Relaxed structures: amorphous Al45Si28Sr27 oxide

A learned potential made each cell by melting and quenching, and DFT then relaxed it at 0 K.

A cell of the glass, with its volume free (Al18O60Si11Sr11), relaxed in r2SCAN+rVV10:
100
Lattice="11.1289 0 0 0 11.1289 0 0 0 11.1289" pbc="T T T"
Al 1.711 10.842 0.027
O 3.37 10.248 0.192
O 9.089 1.088 0.449
O 9.548 6.459 0.467
Si 3.059 7.229 0.839
O 7.746 9.875 0.915
O 2.63 3.195 0.977
O 8.088 4.108 1.081
O 2.831 5.592 1.124
O 11.106 4.369 1.419
Si 8.25 0.229 1.493
O 4.442 7.749 1.478
O 1.556 0.544 1.586
Al 9.508 5.098 1.596
Sr 9.765 8.604 1.637
O 1.779 7.807 1.707
O 6.985 1.265 1.962
O 7.288 7.409 1.979
Al 2.638 1.864 2.09
Al 1.599 4.349 2.174
Al 7.496 3.026 2.293
Sr 10.71 1.783 2.372
Al 5.834 8.321 2.385
Sr 3.055 9.923 2.628
O 4.021 1.108 2.723
O 5.561 9.996 2.752
O 9.107 10.97 2.796
Al 5.619 0.575 2.933
O 1.684 2.858 3.189
O 8.93 5.652 3.239
O 6.164 3.571 3.326
Al 1.454 7.16 3.348
O 8.775 2.98 3.528
O 1.38 5.472 3.527
Al 7.652 6.93 3.693
O 0.027 8.166 3.672
O 5.919 7.603 4.007
O 2.756 7.87 4.291
O 8.605 8.305 4.363
O 6.059 1.21 4.545
Al 8.665 4.438 4.583
Si 5.982 2.839 4.749
O 11.038 1.398 4.927
Si 10.119 8.517 4.854
O 1.852 10.122 4.947
Sr 8.641 0.851 5.086
O 7.43 5.775 5.187
Sr 0.955 3.6 5.314
Al 4.973 7.682 5.435
O 4.677 3.237 5.612
Si 2.512 8.802 5.602
O 10.287 9.969 5.585
Al 0.578 11.122 5.633
O 7.288 3.156 5.761
O 9.88 4.504 5.824
O 4.183 6.279 5.952
O 10.342 7.476 6.094
O 4.055 9.079 6.08
Al 4.267 4.697 6.475
Si 6.99 6.215 6.712
O 6.274 7.664 6.736
O 1.687 8.016 6.818
Sr 5.078 0.422 6.874
O 7.493 0.126 7.111
O 1.457 0.307 7.115
O 2.613 4.434 7.053
O 6.025 4.984 7.336
Sr 8.279 9.082 7.312
Al 9.615 5.077 7.444
Si 0.212 7.502 7.369
Al 7.123 3.535 7.503
O 8.312 6.314 7.631
O 11.115 5.982 7.984
O 0.967 2.654 8.114
O 8.695 3.75 8.21
Si 2.297 3.573 8.384
Si 0.927 1.006 8.453
O 3.68 2.693 8.493
O 10.832 8.532 8.498
O 6.212 2.54 8.614
Sr 4.279 8.155 8.64
O 10.562 0.363 8.717
O 4.25 10.423 8.671
Sr 8.315 1.27 9.261
Al 10.484 9.914 9.547
Si 4.917 2.752 9.589
O 2.135 4.479 9.704
O 8.721 9.76 9.675
O 1.752 0.801 9.799
O 6.581 8.226 10.054
O 6.361 10.893 10.225
O 4.881 4.222 10.339
Al 4.547 11.024 10.256
O 2.856 7.318 10.386
Sr 0.522 6.25 10.457
Si 7.276 9.607 10.467
O 4.662 1.613 10.65
Sr 7.133 6.065 11.027
O 0.289 9.766 10.991
Al 3.27 4.372 11.051

A cell of the glass, with its volume free (Al18O60Si11Sr11), relaxed in r2SCAN+rVV10:
100
Lattice="11.1498 0 0 0 11.1498 0 0 0 11.1498" pbc="T T T"
Al 10.383 6.643 0.151
O 8.676 3.646 0.275
O 10.884 2.23 0.441
Si 0.619 0.899 0.582
Sr 6.546 7.769 0.731
O 8.184 11.116 0.734
Sr 6.699 2.06 0.753
Si 7.933 4.961 0.8
O 8.797 6.329 0.828
O 0.151 7.514 1.437
Si 1.782 7.603 1.414
O 10.79 11.027 1.47
O 1.884 0.967 1.613
Al 2.927 2.413 1.738
O 4.717 8.948 1.677
O 4.633 3.065 1.861
Si 9.228 0.061 1.985
O 2.44 6.27 2.057
O 1.783 3.7 2.219
O 7.341 4.705 2.311
O 2.28 8.795 2.494
O 8.966 1.415 2.797
O 9.063 9.85 2.819
Si 3.891 8.907 3.039
O 7.351 7.65 3.086
Al 2.042 5.068 3.243
Sr 0.264 2.118 3.398
Al 7.61 5.994 3.505
O 3.213 2.004 3.632
Al 4.494 3.238 3.603
Sr 0.181 9.243 3.672
Al 8.133 8.922 3.937
O 4.038 10.229 3.958
O 3.622 4.802 4.104
O 9.174 5.491 4.069
O 4.238 7.702 4.106
O 0.719 5.48 4.282
Sr 7.905 3.048 4.375
O 1.429 0.2 4.502
Al 3.162 0.492 4.497
O 6.302 5.693 4.664
Al 4.601 6.128 4.728
O 5.638 2.884 4.794
Si 10.449 5.117 4.995
O 9.451 8.442 5.043
O 7.426 9.921 5.185
O 10.454 3.506 5.307
O 10.297 11.032 5.703
Sr 5.502 9.022 6.145
Al 0.847 10.952 6.101
O 3.647 0.711 6.162
Al 8.917 10.09 6.206
O 1.455 9.304 6.28
O 7.907 4.417 6.361
O 10.312 6.074 6.353
Al 9.166 7.403 6.432
Al 6.663 5.717 6.504
O 4.741 6.245 6.53
O 7.448 7.262 6.623
Sr 4.463 3.042 6.871
O 8.248 0.149 7.315
Sr 10.08 1.971 7.254
O 1.076 0.815 7.479
O 9.518 8.807 7.534
Al 3.857 0.126 7.75
O 6.838 2.303 7.715
O 2.756 4.536 7.792
O 2.27 7.263 7.806
Si 1.9 8.829 7.767
Al 3.555 6.06 7.914
O 5.604 11.08 7.86
Al 7.731 3.817 7.976
Si 6.987 0.746 8.104
O 6.418 4.984 8.214
Sr 0.459 5.215 8.189
O 3.222 9.719 8.238
O 3.33 1.489 8.828
O 0.675 9.195 8.769
O 9.191 3.661 8.87
Al 1.457 1.514 9.026
Si 10.247 8.918 9.025
O 0.413 2.889 9.126
O 4.274 6.064 9.532
O 7.459 0.718 9.676
Al 5.574 4.954 9.733
O 10.13 7.518 9.792
O 9.583 10.188 9.807
O 5.133 3.242 9.867
Si 4.074 2.078 10.246
O 7.097 9.263 10.226
O 1.227 0.345 10.335
Al 10.258 3.471 10.412
Si 8.063 10.49 10.359
O 11.075 5.112 10.705
O 4.749 0.841 10.978
O 2.82 2.702 11.039
Sr 2.437 5.081 11.023
Sr 3.326 9.969 10.995
O 6.592 5.33 11.076
O 2.316 7.775 11.084

A cell of the glass, with its volume free (Al18O59Si11Sr10), relaxed in r2SCAN+rVV10:
98
Lattice="10.9871 0 0 0 10.9871 0 0 0 10.9871" pbc="T T T"
Sr 7.97 0.085 0.133
O 7.565 7.68 0.073
O 2.791 9.935 0.234
Al 2.541 8.174 0.255
O 5.284 3.735 0.707
O 10.043 4.117 0.682
Al 4.41 10.209 0.856
Al 4.328 2.354 0.951
O 9.918 7.804 1.049
O 5.144 0.816 1.187
Sr 0.459 0.416 1.408
Si 8.27 7.916 1.477
O 9.321 1.649 1.623
O 7.663 3.841 1.563
O 4.987 6.25 1.617
Si 9.14 3.221 1.729
O 2.391 7.205 1.693
Sr 0.309 5.956 1.949
O 7.842 9.394 2.024
O 8.03 6.792 2.623
O 4.072 9.971 2.574
O 3.878 2.246 2.716
Al 3.652 6.545 2.672
O 1.139 3.34 2.911
Al 4.748 0.599 3.017
Sr 6 4.547 3.119
O 9.604 3.805 3.205
O 1.458 9.728 3.154
O 9.899 10.357 3.273
Al 2.78 3.409 3.546
O 3.456 4.99 3.457
Al 7.993 10.156 3.683
O 6.283 10.977 3.692
Al 0.032 9.097 3.928
Al 2.981 9.376 3.932
Si 10.942 3.394 4.041
O 3.843 7.72 4.017
O 10.959 7.368 4.118
Al 7.789 7.091 4.341
O 3.939 0.235 4.718
Al 9.986 0.443 4.721
O 10.779 1.972 4.793
O 6.119 6.489 4.777
O 7.994 8.741 4.754
O 8.362 0.296 5.114
O 0.209 4.577 5.12
O 2.634 2.865 5.174
O 8.783 5.99 5.246
Al 5.566 10.503 5.246
Si 4.856 7.411 5.34
Al 10.511 6.22 5.393
O 2.318 9.215 5.642
O 10.844 10.047 5.551
O 5.704 3.05 5.673
O 5.381 8.881 5.724
Al 3.043 1.335 5.823
O 4.064 6.622 6.48
Si 1.221 10.074 6.482
O 6.163 0.401 6.583
O 1.634 0.675 6.585
Sr 7.465 4.598 6.651
Si 5.632 1.898 6.833
Sr 3.721 4.313 6.801
O 10.986 6.591 7.034
Sr 8.051 9.705 7.142
O 4.048 1.701 7.208
Sr 0.158 2.88 7.324
O 8.826 2.876 7.595
Sr 2.277 7.586 7.922
O 1.008 9.599 7.971
O 6.341 2.548 8.14
O 8.221 6.145 8.243
O 2.207 3.449 8.424
Al 9.948 6.346 8.428
O 3.889 9.416 8.513
Si 7.891 2.099 8.642
O 8.088 0.514 8.745
O 6.235 8.026 8.723
Sr 2.482 0.36 9.065
O 10.527 4.86 9.169
O 9.72 7.861 9.325
Al 7.328 6.896 9.536
Si 4.974 8.736 9.455
O 3.736 4.958 9.839
O 0.075 2.279 9.876
Si 2.644 3.774 9.932
O 7.792 2.712 10.161
O 6.43 5.472 10.192
Si 10.939 3.801 10.326
O 4.064 7.538 10.334
O 1.046 7.864 10.418
Si 10.518 8.489 10.586
O 5.544 9.714 10.636
O 3.124 2.361 10.687
O 10.346 10.059 10.812
O 1.428 4.36 10.883
Al 4.814 5.84 10.913
Al 6.873 3.931 10.975

A cell of the glass, with its volume free (Al18O60Si11Sr11), relaxed in r2SCAN+rVV10:
100
Lattice="11.207 0 0 0 11.207 0 0 0 11.207" pbc="T T T"
Si 2.98 0.798 0.136
O 6.441 7.999 0.151
O 8.212 10.12 0.234
O 9.281 5.299 0.254
O 4.633 0.936 0.364
Si 9.637 3.737 0.518
Al 9.747 10.858 0.537
O 2.337 2.17 0.597
Al 10.54 7.953 0.996
O 11.086 3.604 1.115
O 2.413 10.774 1.078
Al 7.58 8.821 1.171
O 11.005 9.679 1.175
O 5.154 3.616 1.511
O 8.502 3.318 1.685
O 2.329 5.05 1.666
O 9.271 0.749 1.824
O 0.228 6.802 1.908
O 8.989 7.929 1.871
Sr 4.521 6.19 2.223
Al 1.084 10.464 2.188
O 6.664 1.48 2.41
Si 8.231 1.859 2.389
Si 1.3 5.822 2.62
Sr 1.591 2.751 2.821
O 7.051 9.247 2.789
Sr 5.013 10.622 2.813
Al 5.335 2.565 2.888
Sr 9.469 5.451 2.912
O 0.425 0.596 3.088
O 4.053 8.53 3.247
O 3.896 1.619 3.364
O 1.473 9.303 3.407
Al 8.575 8.747 3.517
O 2.29 6.717 3.582
O 0.487 4.925 3.699
Al 10.033 0.518 3.827
O 8.804 1.887 3.909
Si 2.629 8.293 3.892
O 9.595 10.019 4.072
O 8.668 7.236 4.447
O 5.171 5.769 4.532
O 5.715 2.944 4.663
Al 4.196 1.72 5.126
O 5.286 0.356 5.296
O 3.33 3.463 5.287
Al 4.876 4.346 5.416
O 2.361 8.275 5.503
O 10.369 0.871 5.592
O 0.807 2.966 5.845
Sr 0.209 9.703 5.896
Sr 7.555 1.66 5.993
Sr 1.535 5.835 5.978
Si 9.222 7.02 5.984
O 10.795 7.21 6.081
O 8.596 5.523 6.413
Si 10.823 2.118 6.508
O 4.898 8.936 6.456
Sr 6.08 6.86 6.561
Al 5.637 10.489 6.635
O 3.132 1.376 6.695
Al 2.332 2.926 6.652
O 9.591 3.205 6.694
O 7.37 10.591 6.7
O 8.349 8.022 6.863
Al 3.252 8.711 6.925
O 5.067 4.608 7.155
Si 9.072 4.48 7.597
O 2.317 10.031 7.602
Al 8.325 9.539 7.692
O 2.405 4.061 7.929
O 3.058 7.238 7.851
O 11.199 1.543 7.966
O 9.94 10.15 7.961
Al 3.253 0.249 8.117
O 4.965 11.167 8.111
O 7.813 3.762 8.389
Al 4.054 4.326 8.583
O 10.065 5.218 8.629
O 8.375 1.187 8.747
Al 10.06 0.49 8.798
O 5.356 7.375 9.028
O 7.254 9.135 9.04
Si 3.731 7.148 9.365
Si 8.024 2.585 9.524
O 7.847 6.629 9.492
O 2.688 0.4 9.777
O 4.299 3.085 9.756
O 3.663 5.591 9.784
Si 6.757 7.764 9.766
Sr 1.183 9.508 9.917
Al 9.475 6.258 9.978
Sr 6.337 11.116 10.06
O 10.631 0.171 10.38
O 9.372 2.889 10.373
O 3.104 8.176 10.384
O 6.788 2.354 10.513
O 10.491 7.598 10.499
Sr 1.753 4.078 10.629
Al 5.153 2.681 11.197

A cell of the glass, with its volume free (Al18O62Si12Sr11), relaxed in r2SCAN+rVV10:
103
Lattice="11.2919 0 0 0 11.2919 0 0 0 11.2919" pbc="T T T"
O 3.969 10.279 0.004
O 0.187 0.313 0.083
Al 0.298 9.865 0.145
Al 9.946 4.239 0.399
O 8.335 3.591 0.628
O 6.241 0.067 0.716
O 11.175 2.946 0.692
Si 7.697 10.717 0.867
Sr 2.388 3.266 1.314
Al 3.534 7.103 1.318
O 8.741 0.589 1.356
Sr 7.286 5.826 1.385
Al 4.608 11.224 1.372
O 4.283 1.658 1.599
Al 8.389 2.257 1.7
O 9.918 5.45 1.664
O 3.035 5.517 1.898
O 0.574 9.694 1.854
O 7.729 9.52 1.961
O 2.756 8.312 2.248
O 5.061 6.767 2.273
O 0.495 7.138 2.266
O 5.081 4.084 2.69
Si 1.219 8.498 2.726
Si 11.019 5.834 2.788
Al 5.302 2.358 2.873
O 7.105 2.371 2.925
O 4.361 10.463 2.915
Sr 10.587 0.064 2.983
O 9.625 2.703 3.032
O 0.742 4.558 2.953
Si 4.282 5.429 2.979
O 8.2 7.314 3.196
O 1.22 1.903 3.347
Si 8.066 8.918 3.447
Al 11.274 3.141 3.608
Al 8.224 3.127 4.141
O 9.289 9.698 4.116
Sr 4.275 8.274 4.202
O 4.843 1.577 4.344
O 10.426 6.042 4.272
O 1.129 8.805 4.292
Al 4.168 0.003 4.425
O 7.804 4.781 4.414
O 6.756 9.081 4.426
O 3.949 5.744 4.518
Al 8.729 6.285 4.542
Al 1.547 1.268 4.973
O 2.493 11.047 5.097
O 11.198 0.662 5.327
O 11.139 3.31 5.36
O 8.554 2.086 5.481
O 5.057 10.45 5.664
Al 1.758 9.472 5.783
Al 10.221 1.97 6.043
Sr 1.787 4.807 5.992
O 8.253 7.111 5.971
Si 6.284 9.419 5.97
O 2.479 2.312 6.057
Sr 5.956 5.49 6.266
O 3.002 8.408 6.324
Sr 6.438 1.305 6.4
O 5.068 3.313 6.477
O 5.557 8.051 6.49
Sr 9.671 10.114 6.526
O 7.257 10.207 6.952
Si 3.796 2.551 7.094
O 0.707 9.692 7.164
O 10.076 1.177 7.616
Al 8.606 6.999 7.638
Al 4.172 8.143 7.686
O 4.18 1.14 7.805
O 10.098 6.078 7.777
O 3.11 3.615 8.101
O 9.283 3.551 8.128
O 0.602 4.377 8.229
O 3.587 6.559 8.237
Sr 1.991 0.15 8.355
O 7.213 6.203 8.37
O 9.14 8.449 8.479
O 7.578 1.449 8.63
Si 9.068 1.977 8.643
Si 10.337 4.709 8.593
Sr 0.386 7.859 8.778
O 3.56 9.465 8.809
O 5.688 8.254 9.132
Al 1.878 3.777 9.271
Sr 6.045 10.839 9.313
Si 6.491 6.949 9.639
O 1.31 2.208 9.936
Al 3.79 5.992 9.858
O 9.847 1.898 10.072
O 10.275 4.99 10.175
Al 8.833 8.647 10.215
O 2.609 4.835 10.45
O 5.476 5.9 10.41
Si 3.23 9.197 10.382
O 1.628 9.465 10.367
O 7.702 7.344 10.695
O 8.053 10.144 10.683
Si 11.267 1.797 10.823
O 10.452 8.743 10.808
O 3.415 7.59 10.902

A cell of the glass, with its volume free (Al18O60Si11Sr11), relaxed in r2SCAN+rVV10:
100
Lattice="11.1838 0 0 0 11.1838 0 0 0 11.1838" pbc="T T T"
O 3.389 0.405 0.033
O 0.459 5.304 0.213
O 7.008 1.466 0.41
O 1.924 2.982 0.47
Si 10.366 6.296 0.529
O 8.827 9.448 0.581
O 9.699 1.834 0.746
Al 1.579 4.467 1.247
Al 4.662 5.76 1.217
Sr 10.655 10.902 1.184
Si 8.248 1.625 1.449
Si 5.073 8.763 1.368
Al 3.179 10.983 1.62
O 5.795 4.606 1.774
O 6.23 9.83 1.759
O 3.027 5.396 1.883
O 5.201 7.285 1.975
O 3.707 9.348 1.974
Al 7.942 9.656 2.027
O 10.165 6.643 2.109
O 1.546 10.88 2.173
O 8.302 0.21 2.332
O 7.998 2.829 2.509
O 4.024 0.765 2.822
O 0.956 4.297 2.903
Al 6.927 4.162 2.958
O 8.026 8.366 3.202
Al 8.999 6.891 3.375
Al 2.548 4.704 3.51
O 8.086 5.388 3.604
O 3.431 3.252 3.668
Sr 10.099 3.392 3.703
Si 3.335 1.708 3.929
O 10.702 10.627 3.9
Al 1.263 10.818 3.887
Sr 3.79 7.818 4.047
Sr 6.083 11.147 4.08
O 1.89 1.199 4.467
O 6.309 3.465 4.538
O 2.058 9.531 4.737
O 2.902 5.677 4.863
O 8.211 10.372 4.95
O 5.919 8.826 5.046
O 9.313 7.541 5.118
Al 7.728 8.668 5.083
O 4.41 1.507 5.194
Si 9.724 10.911 5.168
O 9.779 1.345 5.411
Si 5.497 2.657 5.678
O 9.517 4.067 6.008
Sr 7.424 5.295 5.975
O 5.234 6.297 6.218
Al 3.758 5.338 6.346
O 6.531 1.591 6.396
O 3.677 8.523 6.441
Si 2.283 9.341 6.373
Al 10.6 7.847 6.451
O 10.212 10.014 6.474
O 4.685 3.687 6.615
O 11.173 6.113 6.595
Al 5.356 7.999 6.719
Al 10.002 2.292 6.902
O 7.297 8.095 6.859
O 1.055 8.404 6.919
Sr 2.338 1.979 7.029
O 0.352 3.378 7.106
Si 10.593 4.716 7.065
O 2.359 10.743 7.141
Si 7.375 1.392 7.817
O 8.479 2.549 7.807
O 2.972 5.345 7.871
O 10.733 1.12 8.026
O 9.688 7.801 7.97
O 8.111 11.122 8.02
Al 9.884 10.8 8.078
Si 8.095 7.617 8.207
O 7.672 6.054 8.41
O 5.229 7.79 8.55
O 10.052 4.764 8.641
Sr 5.14 4.926 8.919
Sr 1.244 6.655 8.859
O 6.28 1.442 9.007
O 2.117 1.769 9.303
Sr 1.858 10.513 9.423
Al 8.504 4.973 9.57
O 7.923 8.48 9.556
O 10.425 10.109 9.61
O 2.806 8.283 9.686
O 7.208 3.9 9.929
Si 4.307 7.787 9.882
Sr 0.006 2.799 9.954
Sr 6.714 10.499 10.217
Al 9.521 8.763 10.3
Al 6.263 2.551 10.425
O 4.592 3.015 10.489
Al 3.113 2.099 10.698
O 4.411 6.343 10.709
O 10.722 7.623 10.82
O 5.083 8.829 10.922
O 9.045 5.617 11.087
